Relaxed point defects in SrGeO3 (C2/c)

Each is one defect in a periodic cell, named by the atoms that it adds and removes. Nearby atoms may have rearranged, and its site needn't be the most stable one. Unless it was free, the lattice is the bulk crystal's, which may come from another functional.

One interstitial Fe atom (FeGe18O54Sr18, charge -2, atomic moments summing to 2 μB), loosely relaxed in r2SCAN:
91
Lattice="-4.0989 0 10.4936 12.5624 0 0.0006 6.2812 10.9085 0.0003" pbc="T T T"
Sr 11.502 1.725 0.029
Sr 3.142 1.796 0.039
Sr 9.403 5.373 0.013
Sr 13.649 5.475 0.023
Sr 11.487 9.026 0.042
Sr 5.199 5.459 0.058
Sr 7.279 9.157 0.232
O 13.628 10.257 0.797
O 7.424 6.408 0.933
O 9.236 2.746 1.009
O 13.774 2.966 0.997
O 5.277 3.195 1.009
O 15.547 6.556 1.098
O 11.449 6.777 1.059
O 9.392 10.254 1.055
O 17.768 10.383 1.069
Fe 8.896 1.24 2.125
O 3.873 1.463 2.629
O 6.818 1.47 2.604
Ge 5.346 2.518 2.603
Ge 13.228 3.299 2.613
O 10.039 4.913 2.56
O 13.025 5.104 2.626
Ge 11.464 6.038 2.625
O 5.255 6.319 2.602
Ge 7.002 6.916 2.566
O 7.168 8.648 2.622
O 16.003 8.825 2.614
O 11.686 9.811 2.593
Ge 10.04 10.547 2.642
Ge 13.465 10.504 2.586
Ge 16.85 10.54 2.602
O 11.607 2.533 2.689
Ge 3.603 7.043 2.656
Ge 9.869 3.117 2.895
O 7.508 6.261 4.106
O 1.347 2.977 4.169
O 5.35 3.213 4.188
O 11.466 6.752 4.203
O 5.161 10.435 4.154
O 3.083 6.611 4.274
O 13.678 10.135 4.313
O 9.442 10.26 4.252
O 9.569 3.133 4.666
Sr 7.277 9.176 4.974
Sr 3.241 1.853 5.208
Sr 1.13 5.46 5.236
Sr 5.353 5.458 5.184
Sr 11.593 9.029 5.187
Sr -0.941 1.74 5.283
Sr 7.438 1.819 5.278
Sr 9.437 5.514 5.308
Sr 15.718 9.096 5.276
O 0.984 0.613 6.215
O 5.447 0.704 6.208
O 3.197 4.082 6.249
O 9.394 7.755 6.235
O 9.479 0.39 6.349
O 11.838 4.332 6.331
O 5.464 7.992 6.25
O 7.162 4.312 6.406
O 13.473 7.916 6.354
Ge 1.542 0.303 7.821
Ge 4.867 0.324 7.795
O 3.199 1.062 7.798
Ge 3.243 4.778 7.831
O 4.714 5.828 7.822
Ge 9.449 8.391 7.835
O 10.945 9.433 7.815
Ge 9.511 1.101 7.92
O -1.575 2.161 7.878
O 8.03 2.151 7.913
Ge 7.852 3.957 7.945
Ge 11.168 3.97 7.879
O 9.506 4.713 7.876
O 1.754 5.802 7.909
Ge 1.576 7.607 7.922
Ge 4.884 7.639 7.851
O 3.217 8.368 7.864
O 7.975 9.43 7.968
O 5.49 0.686 9.359
O 0.929 0.777 9.369
O 3.288 4.044 9.39
O 9.523 7.64 9.393
O 5.492 7.931 9.439
O -3.027 0.438 9.517
O -0.823 4.315 9.476
O 0.988 7.936 9.518
O 7.322 4.278 9.567
Sr 3.092 1.851 10.285
Sr 11.585 9.059 10.462

One interstitial Fe atom (FeGe18O54Sr18, charge -4, atomic moments summing to 1.9 μB), loosely relaxed in r2SCAN:
91
Lattice="-4.0989 0 10.4936 12.5624 0 0.0006 6.2812 10.9085 0.0003" pbc="T T T"
Sr 3.021 1.782 0.117
Sr 9.341 5.085 0.116
Sr 5.113 5.449 0.057
Sr 11.409 9.044 0.188
Sr 7.263 9.109 0.199
O 9.206 2.621 0.517
O 13.511 10.141 0.833
O 7.392 6.352 0.905
O 13.527 2.927 1.028
O 11.34 6.704 1.012
O 5.04 3.231 1.083
O 15.505 6.63 1.09
O 9.134 10.366 1.057
O 17.896 10.435 1.094
Fe 9.539 1.405 1.84
Ge 14.1 10.879 2.373
O 6.697 1.522 2.532
O 13.131 5.286 2.512
Ge 6.983 6.852 2.543
Ge 5.191 2.462 2.642
Ge 11.488 6.058 2.617
O 5.216 6.306 2.578
Ge 3.591 7.084 2.646
O 7.201 8.575 2.644
O 16.147 8.874 2.604
O 11.257 9.463 2.6
O 3.767 1.37 2.662
Ge 13.489 3.5 2.676
O 10.161 4.819 2.656
Ge 9.817 10.44 2.674
Ge 17.075 10.585 2.68
Ge 10.286 3.013 3.164
O 12.099 3.02 3.683
O 2.211 3.515 3.812
O 13.793 10.233 4.024
O 7.463 6.119 4.052
O 5.316 3.159 4.229
O 11.505 6.724 4.229
O 3.063 6.692 4.272
O 5.269 10.334 4.282
O 9.236 10.33 4.335
O 9.592 3.057 4.825
Sr 11.699 9.136 4.942
Sr 7.276 9.066 5.042
Sr 7.411 1.83 5.106
Sr 3.259 1.854 5.224
Sr 5.263 5.407 5.158
Sr 1.141 5.461 5.202
Sr 9.434 5.471 5.235
Sr 15.68 9.078 5.227
Sr -1.01 1.562 5.546
O 5.44 0.697 6.134
O 1.104 0.761 6.303
O 3.224 4.074 6.338
O 7.108 4.333 6.347
O 9.047 7.592 6.284
O 5.385 7.881 6.265
O 13.475 8.02 6.293
O 9.465 0.321 6.363
O 11.957 4.269 6.432
O 10.837 9.344 7.496
Ge 4.926 0.191 7.715
O 7.992 2.17 7.818
O 9.496 4.72 7.785
O 1.685 5.852 7.815
Ge 9.351 8.363 7.79
Ge 1.616 0.355 7.907
Ge 9.433 1.084 7.905
Ge 7.835 3.982 7.86
Ge 11.141 3.961 7.909
Ge 3.152 4.797 7.9
Ge 4.826 7.623 7.894
Ge 1.512 7.653 7.879
O 3.164 8.375 7.869
O 3.319 1.011 7.998
O -1.66 2.155 7.952
O 4.643 5.814 8.019
O 7.942 9.479 8.007
O 5.856 0.251 9.154
O 0.863 0.854 9.384
O 3.003 4.061 9.449
O 9.559 7.671 9.364
O 5.43 8.097 9.427
O -3.113 0.408 9.486
O -0.95 4.33 9.533
O 7.331 4.31 9.484
O 0.902 7.914 9.48
Sr 7.427 1.717 10.339
Sr 2.924 1.883 10.463
Sr 9.47 5.536 10.478
Sr 11.545 9.073 10.493

One interstitial Fe atom (FeGe18O54Sr18, charge -3, atomic moments summing to 2.8 μB), loosely relaxed in r2SCAN:
91
Lattice="-4.0989 0 10.4936 12.5624 0 0.0006 6.2812 10.9085 0.0003" pbc="T T T"
Sr 11.471 1.726 0.026
Sr 5.18 5.468 0.041
Sr 3.109 1.814 0.053
Sr 9.363 5.132 0.108
Sr 13.63 5.464 0.054
Sr 11.456 8.972 0.071
Sr 7.291 9.175 0.216
O 9.248 2.562 0.708
O 13.567 10.157 0.72
O 7.428 6.336 0.937
O 13.704 2.934 1.049
O 5.232 3.225 1.003
O 15.543 6.563 1.092
O 11.447 6.733 1.076
O 9.389 10.275 1.053
O 17.802 10.388 1.077
Fe 8.893 1.38 2.085
O 6.785 1.461 2.495
Ge 13.538 10.517 2.498
O 3.862 1.482 2.633
Ge 5.34 2.53 2.587
O 5.252 6.344 2.586
Ge 7.019 6.887 2.556
Ge 3.605 7.078 2.639
O 7.214 8.615 2.592
O 15.982 8.855 2.581
O 11.696 9.824 2.589
Ge 10.061 10.563 2.631
Ge 16.827 10.612 2.564
Ge 13.156 3.282 2.667
O 10.021 4.957 2.709
O 13.023 5.1 2.661
Ge 11.464 6.042 2.667
O 11.524 2.586 2.835
Ge 9.725 3.163 3.212
O 7.493 6.254 4.116
O 5.137 10.445 4.124
O 1.355 2.972 4.196
O 5.377 3.211 4.179
O 11.525 6.796 4.231
O 13.725 10.174 4.243
O 9.445 10.27 4.237
O 3.1 6.642 4.264
Sr 7.274 9.168 4.938
O 9.691 3.176 5.018
Sr 11.636 9.074 5.132
Sr 3.251 1.852 5.203
Sr 1.149 5.484 5.222
Sr 5.348 5.463 5.179
Sr 15.732 9.11 5.248
Sr -0.887 1.721 5.317
Sr 7.473 1.825 5.26
Sr 9.448 5.582 5.341
O 1.036 0.57 6.205
O 5.459 0.69 6.162
O 3.214 4.092 6.243
O 9.291 7.803 6.198
O 5.476 7.975 6.255
O 13.488 7.963 6.338
O 9.467 0.364 6.362
O 7.129 4.33 6.419
O 11.933 4.406 6.415
Ge 4.9 0.261 7.748
O 10.937 9.377 7.731
Ge 1.559 0.287 7.826
O 3.237 1.016 7.807
Ge 3.234 4.789 7.826
O 3.225 8.382 7.833
Ge 9.427 8.372 7.817
Ge 9.513 1.115 7.912
O -1.573 2.174 7.865
O 8.033 2.164 7.898
Ge 7.859 3.971 7.934
Ge 11.167 3.983 7.892
O 9.509 4.734 7.867
O 1.76 5.833 7.889
O 4.712 5.823 7.852
Ge 1.585 7.637 7.904
Ge 4.885 7.635 7.86
O 7.976 9.426 8.048
O 5.627 0.508 9.277
O 0.89 0.825 9.326
O 9.545 7.581 9.349
O 3.214 4.025 9.369
O 5.456 7.977 9.444
O -3.009 0.454 9.508
O -0.869 4.3 9.514
O 1.007 7.949 9.508
O 7.344 4.289 9.561
Sr 3.046 1.824 10.265
Sr 11.594 9.071 10.439

One interstitial Fe atom (FeGe18O54Sr18, charge -1, atomic moments summing to 2.9 μB), relaxed in r2SCAN:
91
Lattice="-4.0989 0 10.4936 12.5624 0 0.0006 6.2812 10.9085 0.0003" pbc="T T T"
Sr 3.145 1.821 0.032
Sr 5.193 5.44 0.022
Sr 13.605 5.475 0.015
Sr 9.398 5.361 0.086
Sr 11.519 9.024 0.068
O 13.965 10.426 0.932
O 9.344 2.709 0.994
O 13.771 2.985 0.972
O 5.169 3.219 1.039
O 7.464 6.664 0.965
O 17.43 10.6 1.036
O 15.528 6.551 1.087
O 11.416 6.753 1.059
O 9.364 10.158 1.102
Fe 9.386 0.609 1.785
O 6.483 8.857 2.401
Ge 6.822 7.085 2.529
O 11.78 9.951 2.497
O 3.767 1.456 2.642
Ge 5.219 2.55 2.645
Ge 13.209 3.269 2.602
O 10.053 4.783 2.555
O 13.009 5.076 2.61
Ge 11.417 5.958 2.608
O 5.241 6.188 2.606
Ge 10.082 10.547 2.638
O 6.739 1.596 2.666
O 11.634 2.409 2.67
Ge 3.575 6.911 2.673
O 16.201 8.711 2.686
Ge 4.983 9.961 2.695
Ge 13.542 10.719 2.705
Ge 9.818 2.831 2.769
O 7.516 6.766 4.086
O 1.326 2.976 4.169
O 5.186 3.269 4.217
O 11.43 6.735 4.164
O 9.464 10.143 4.218
O 3.048 6.54 4.287
O 13.64 10.201 4.398
O 5.361 10.367 4.352
O 9.407 3.055 4.497
Sr 1.082 5.422 5.23
Sr 5.287 5.466 5.234
Sr 9.391 5.479 5.155
Sr 11.59 9 5.181
Sr 7.396 9.109 5.197
Sr -0.956 1.767 5.27
Sr 7.386 1.819 5.274
Sr 3.193 1.852 5.258
Sr 15.681 9.138 5.285
O 5.372 0.707 6.214
O 5.457 7.931 6.241
O 9.504 0.413 6.342
O 1.003 0.709 6.318
O 3.196 4.061 6.326
O 11.753 4.301 6.251
O 7.189 4.385 6.317
O 9.41 7.668 6.287
O 13.485 7.922 6.34
Ge 4.872 0.329 7.829
Ge 11.146 4.009 7.841
O 9.501 4.778 7.843
Ge 4.891 7.622 7.849
O 10.944 9.425 7.824
Ge 1.568 0.334 7.91
O 3.219 1.087 7.942
Ge 9.514 1.148 7.897
O -1.57 2.196 7.905
O 8.05 2.226 7.857
Ge 7.851 4.035 7.872
Ge 3.22 4.776 7.895
O 1.726 5.799 7.904
O 4.702 5.817 7.892
Ge 1.575 7.601 7.907
O 3.222 8.36 7.858
Ge 9.457 8.379 7.854
O 7.988 9.439 7.895
O 5.597 0.651 9.356
O -0.821 4.38 9.423
O 5.488 8.02 9.42
O -3.057 0.468 9.492
O 0.967 0.681 9.502
O 3.218 4.115 9.497
O 7.287 4.347 9.485
O 9.496 7.701 9.454
O 1.035 7.946 9.521
Sr 7.463 1.872 10.417
Sr 11.58 8.962 10.397
Sr 3.113 1.907 10.45
Sr 3.325 9.126 10.486

One interstitial Fe atom (FeGe18O54Sr18, charge +1, atomic moments summing to 3 μB), loosely relaxed in r2SCAN:
91
Lattice="-4.0989 0 10.4936 12.5624 0 0.0006 6.2812 10.9085 0.0003" pbc="T T T"
Sr 3.134 1.82 0.026
Sr 5.222 5.43 0.01
Sr 13.627 5.452 0.007
Sr 11.527 9.073 0.033
O 13.747 2.959 1
O 5.172 3.225 1.043
O 7.499 6.647 0.951
O 11.496 6.838 1.039
O 13.914 10.282 0.95
O 15.551 6.51 1.099
O 9.35 10.165 1.085
O 17.31 10.646 1.171
O 9.228 2.452 1.337
Fe 9.161 0.529 1.414
O 10.046 4.968 2.441
O 6.597 8.814 2.39
Ge 6.886 7.012 2.533
O 11.71 9.896 2.525
O 3.754 1.46 2.634
O 6.709 1.537 2.621
Ge 5.213 2.539 2.64
Ge 13.22 3.287 2.624
O 13.002 5.089 2.619
Ge 11.494 6.095 2.601
O 5.276 6.179 2.606
Ge 10.02 10.552 2.64
O 11.585 2.497 2.672
Ge 3.594 6.862 2.686
O 16.247 8.67 2.683
Ge 5.101 9.793 2.66
Ge 13.395 10.664 2.67
Ge 9.929 3.203 2.765
O 7.556 6.73 4.101
O 1.288 2.958 4.196
O 5.229 3.225 4.226
O 11.438 6.766 4.19
O 9.445 10.176 4.237
O 3.058 6.505 4.293
O 13.704 10.227 4.336
O 5.271 10.429 4.252
O 9.381 3.014 4.393
Sr 5.31 5.436 5.229
Sr 11.595 9.036 5.233
Sr 7.41 9.127 5.203
Sr -0.953 1.76 5.297
Sr 3.193 1.845 5.275
Sr 7.349 1.829 5.286
Sr 1.086 5.416 5.279
Sr 9.399 5.523 5.267
Sr 15.684 9.13 5.283
O 11.684 4.303 6.241
O 5.449 7.974 6.178
O 9.496 0.428 6.315
O 0.975 0.678 6.311
O 5.405 0.688 6.289
O 3.21 4.054 6.329
O 7.208 4.365 6.34
O 9.446 7.725 6.281
O 13.495 7.934 6.349
O 4.734 5.847 7.833
Ge 4.907 7.652 7.787
O 3.242 8.38 7.849
Ge 1.556 0.333 7.9
Ge 4.861 0.349 7.901
O 3.201 1.1 7.922
Ge 9.498 1.125 7.89
O -1.588 2.179 7.909
O 8.023 2.19 7.88
Ge 7.829 3.996 7.909
Ge 11.132 3.991 7.853
O 9.478 4.748 7.898
Ge 3.261 4.788 7.886
O 1.761 5.806 7.909
Ge 1.598 7.609 7.909
Ge 9.467 8.394 7.867
O 7.989 9.44 7.91
O 10.952 9.445 7.905
O -0.802 4.362 9.421
O 9.496 7.666 9.442
O 5.521 8.004 9.372
O -3.085 0.445 9.489
O 0.974 0.695 9.5
O 5.494 0.721 9.472
O 3.321 4.161 9.503
O 7.258 4.28 9.532
O 1.079 7.953 9.533
Sr 7.509 1.825 10.441
Sr 3.02 1.986 10.396
Sr 5.377 5.61 10.43
Sr 11.564 8.793 10.396
Sr 3.383 9.095 10.436

One interstitial Fe atom (FeGe18O54Sr18, charge +3, atomic moments summing to 4.8 μB), relaxed in r2SCAN:
91
Lattice="-4.0989 0 10.4936 12.5624 0 0.0006 6.2812 10.9085 0.0003" pbc="T T T"
Sr 3.144 1.837 0.007
Sr 13.619 5.43 0.016
Sr 5.219 5.451 0.013
Fe 9.412 0.592 0.889
O 7.495 6.634 0.95
O 13.815 2.992 1.03
O 11.475 6.818 1.016
O 5.129 3.264 1.093
O 9.279 10.171 1.067
O 15.545 6.439 1.155
O 14.168 10.445 1.157
O 17.348 10.715 1.232
O 9.206 2.392 1.321
O 10.024 4.936 2.391
O 6.62 8.817 2.363
O 11.641 9.852 2.412
Ge 6.918 7.003 2.54
O 3.751 1.441 2.64
O 6.693 1.535 2.561
O 11.597 2.491 2.581
Ge 13.23 3.303 2.641
O 12.979 5.092 2.635
Ge 11.461 6.085 2.579
O 5.299 6.181 2.642
O 16.272 8.661 2.621
Ge 9.934 10.541 2.621
Ge 5.18 2.548 2.672
Ge 9.952 3.188 2.74
Ge 3.615 6.837 2.722
Ge 5.139 9.748 2.694
Ge 13.2 10.675 2.664
O 7.585 6.761 4.113
O 1.259 2.936 4.214
O 11.389 6.774 4.158
O 9.459 10.156 4.241
O 13.768 10.284 4.233
O 9.384 2.955 4.346
O 5.248 3.175 4.272
O 3.065 6.544 4.33
O 5.26 10.436 4.256
Sr 5.318 5.423 5.246
Sr 11.566 8.993 5.247
Sr 7.419 9.114 5.246
Sr -0.923 1.77 5.307
Sr 3.177 1.848 5.294
Sr 7.362 1.848 5.329
Sr 1.072 5.426 5.278
Sr 9.411 5.526 5.279
Sr 15.676 9.119 5.292
O 11.666 4.31 6.217
O 5.429 7.978 6.165
O 9.502 0.43 6.286
O 1.024 0.7 6.347
O 3.162 4.04 6.326
O 7.229 4.356 6.331
O 9.517 7.752 6.325
O 13.459 7.96 6.338
O 5.438 0.654 6.37
Ge 11.147 4.001 7.841
O 4.703 5.833 7.799
Ge 4.856 7.636 7.757
O 3.201 8.38 7.827
Ge 1.564 0.332 7.941
Ge 4.84 0.323 7.948
Ge 9.536 1.121 7.859
O -1.559 2.181 7.891
O 8.063 2.194 7.882
Ge 7.852 4.003 7.901
Ge 3.216 4.799 7.868
O 9.492 4.764 7.905
O 1.722 5.822 7.896
Ge 1.554 7.621 7.898
Ge 9.465 8.392 7.92
O 7.99 9.439 7.924
O 3.223 1.097 8.039
O 10.952 9.451 8.076
O -0.785 4.358 9.411
O 5.453 7.976 9.351
O -3.041 0.449 9.467
O 0.988 0.67 9.549
O 5.539 0.779 9.53
O 3.278 4.194 9.497
O 7.283 4.263 9.533
O 9.444 7.665 9.495
O 1.036 7.967 9.528
Sr 7.768 1.927 10.425
Sr 2.87 2.109 10.43
Sr 5.36 5.598 10.39
Sr 3.352 9.072 10.395
Sr 11.51 8.583 10.476
Sr 7.289 9.011 10.459
